Relaxed surfaces of Ti5AlPb2 (I4/mcm)

Miller indices refer to the conventional cell with roughly a = 10.6 Å, c = 5.2 Å. A slab's termination, or an adsorbate's site, needn't be the most stable one. Unless it was free, the lattice is the bulk crystal's, which may come from another functional.

A (001) slab (8 Al, 16 Pb and 40 Ti atoms), relaxed in RPBE:
64
Lattice="10.8216 0 0 0 10.8216 0 0 0 25.2655" pbc="T T F"
Ti 5.411 0 7.527
Al 5.411 5.411 7.489
Pb 7.29 1.877 8.379
Pb 1.768 3.641 8.407
Pb 9.054 7.18 8.407
Pb 3.531 8.944 8.379
Ti 4.617 3.097 8.833
Ti 6.204 7.725 8.833
Ti 2.44 0.815 8.913
Ti 7.692 4.652 8.871
Ti 3.13 6.17 8.871
Ti 8.382 10.006 8.913
Ti 10.025 2.395 8.957
Ti 0.797 8.427 8.957
Ti 0 5.411 9.813
Al 0 0 9.857
Ti 5.411 0 9.873
Al 5.411 5.411 10.067
Ti 8.511 0.806 11.207
Ti 0.796 2.321 11.204
Ti 10.025 8.5 11.204
Ti 2.311 10.015 11.207
Ti 6.237 3.123 11.283
Ti 3.109 4.616 11.286
Ti 7.712 6.205 11.286
Ti 4.584 7.699 11.283
Pb 3.637 1.812 11.41
Pb 9.062 3.674 11.406
Pb 1.759 7.148 11.406
Pb 7.184 9.009 11.41
Ti 5.411 0 12.549
Al 0 0 12.565
Ti 0 5.411 12.717
Al 5.411 5.411 12.7
Pb 7.17 1.737 13.86
Pb 1.774 3.599 13.856
Pb 9.048 7.223 13.856
Pb 3.651 9.084 13.86
Ti 2.301 0.795 13.979
Ti 9.995 2.288 13.982
Ti 0.826 8.534 13.982
Ti 8.52 10.027 13.979
Ti 4.615 3.09 14.061
Ti 7.721 4.605 14.059
Ti 3.1 6.217 14.059
Ti 6.207 7.732 14.061
Al 0 0 15.198
Ti 0 5.411 15.393
Al 5.411 5.411 15.409
Ti 5.411 0 15.452
Ti 6.207 3.016 16.309
Ti 4.614 7.806 16.309
Ti 8.541 0.759 16.394
Ti 0.794 2.314 16.432
Ti 2.971 4.595 16.353
Ti 7.85 6.226 16.353
Ti 10.028 8.508 16.432
Ti 2.281 10.063 16.394
Pb 3.643 1.769 16.858
Pb 8.942 3.534 16.886
Pb 1.879 7.288 16.886
Pb 7.179 9.052 16.858
Ti 0 5.411 17.739
Al 0 0 17.776

A (001) slab with S added as an adsorbate (8 Al, 16 Pb, 1 S and 40 Ti atoms), relaxed in RPBE with the first 46 atoms held:
65
Lattice="10.8216 0 0 0 10.8216 0 0 0 25.2655" pbc="T T F"
Al 5.411 5.411 6.239
Ti 5.411 0 6.277
Pb 7.29 1.877 7.129
Pb 3.531 8.944 7.129
Pb 1.768 3.641 7.157
Pb 9.054 7.18 7.157
Ti 4.617 3.097 7.583
Ti 7.692 4.652 7.621
Ti 3.13 6.17 7.621
Ti 6.204 7.725 7.583
Ti 2.44 0.815 7.663
Ti 10.025 2.395 7.707
Ti 0.797 8.427 7.707
Ti 8.382 10.006 7.663
Al 0 0 8.607
Ti 5.411 0 8.623
Ti 0 5.411 8.563
Al 5.411 5.411 8.817
Ti 8.511 0.806 9.957
Ti 0.796 2.321 9.954
Ti 6.237 3.123 10.033
Ti 3.109 4.616 10.036
Ti 7.712 6.205 10.036
Ti 4.584 7.699 10.033
Ti 10.025 8.5 9.954
Ti 2.311 10.015 9.957
Pb 3.637 1.812 10.16
Pb 9.062 3.674 10.156
Pb 1.759 7.148 10.156
Pb 7.184 9.009 10.16
Al 0 0 11.315
Ti 5.411 0 11.299
Ti 0 5.411 11.467
Al 5.411 5.411 11.45
Pb 7.17 1.737 12.61
Pb 1.774 3.599 12.606
Pb 9.048 7.223 12.606
Pb 3.651 9.084 12.61
Ti 2.301 0.795 12.729
Ti 9.995 2.288 12.732
Ti 0.826 8.534 12.732
Ti 8.52 10.027 12.729
Ti 4.615 3.09 12.811
Ti 7.721 4.605 12.809
Ti 3.1 6.217 12.809
Ti 6.207 7.732 12.811
Al 5.41 5.411 13.924
Al 0 0 13.95
Ti 0.002 5.413 14.142
Ti 5.41 0.004 14.187
Ti 8.54 0.744 15.15
Ti 0.805 2.304 15.185
Ti 6.153 3.191 15.181
Ti 3.158 4.649 15.227
Ti 7.661 6.178 15.224
Ti 4.668 7.63 15.182
Ti 10.013 8.514 15.182
Ti 2.283 10.085 15.152
Pb 8.963 3.527 15.543
Pb 1.858 7.303 15.543
Pb 3.649 1.772 15.578
Pb 7.171 9.055 15.574
S 5.411 5.411 16.299
Al -0.001 -0.001 16.53
Ti 0.012 5.404 16.483

A (001) slab with S added as an adsorbate (8 Al, 16 Pb, 1 S and 40 Ti atoms), relaxed in RPBE with the first 46 atoms held:
65
Lattice="10.8216 0 0 0 10.8216 0 0 0 25.2655" pbc="T T F"
Al 5.411 5.411 6.239
Ti 5.411 0 6.277
Pb 7.29 1.877 7.129
Pb 3.531 8.944 7.129
Pb 1.768 3.641 7.157
Pb 9.054 7.18 7.157
Ti 4.617 3.097 7.583
Ti 7.692 4.652 7.621
Ti 3.13 6.17 7.621
Ti 6.204 7.725 7.583
Ti 2.44 0.815 7.663
Ti 10.025 2.395 7.707
Ti 0.797 8.427 7.707
Ti 8.382 10.006 7.663
Al 0 0 8.607
Ti 5.411 0 8.623
Ti 0 5.411 8.563
Al 5.411 5.411 8.817
Ti 8.511 0.806 9.957
Ti 0.796 2.321 9.954
Ti 6.237 3.123 10.033
Ti 3.109 4.616 10.036
Ti 7.712 6.205 10.036
Ti 4.584 7.699 10.033
Ti 10.025 8.5 9.954
Ti 2.311 10.015 9.957
Pb 3.637 1.812 10.16
Pb 9.062 3.674 10.156
Pb 1.759 7.148 10.156
Pb 7.184 9.009 10.16
Al 0 0 11.315
Ti 5.411 0 11.299
Ti 0 5.411 11.467
Al 5.411 5.411 11.45
Pb 7.17 1.737 12.61
Pb 1.774 3.599 12.606
Pb 9.048 7.223 12.606
Pb 3.651 9.084 12.61
Ti 2.301 0.795 12.729
Ti 9.995 2.288 12.732
Ti 0.826 8.534 12.732
Ti 8.52 10.027 12.729
Ti 4.615 3.09 12.811
Ti 7.721 4.605 12.809
Ti 3.1 6.217 12.809
Ti 6.207 7.732 12.811
Al 10.813 10.803 13.963
Ti 5.293 0.129 14.134
Ti 0.005 5.407 14.13
Al 5.438 5.423 14.167
Ti 8.55 0.807 15.138
Ti 6.19 3.016 15.081
Ti 3 4.588 15.078
Ti 4.614 7.805 15.065
Ti 2.278 10.058 15.149
Ti 0.785 2.302 15.167
Ti 7.888 6.305 15.277
Ti 10.003 8.475 15.363
Pb 7.081 9.201 15.456
Pb 8.971 3.568 15.555
Pb 1.861 7.256 15.563
Pb 3.601 1.795 15.667
Al 10.816 0.03 16.555
Ti 10.657 5.575 16.602
S 9.091 7.155 17.233
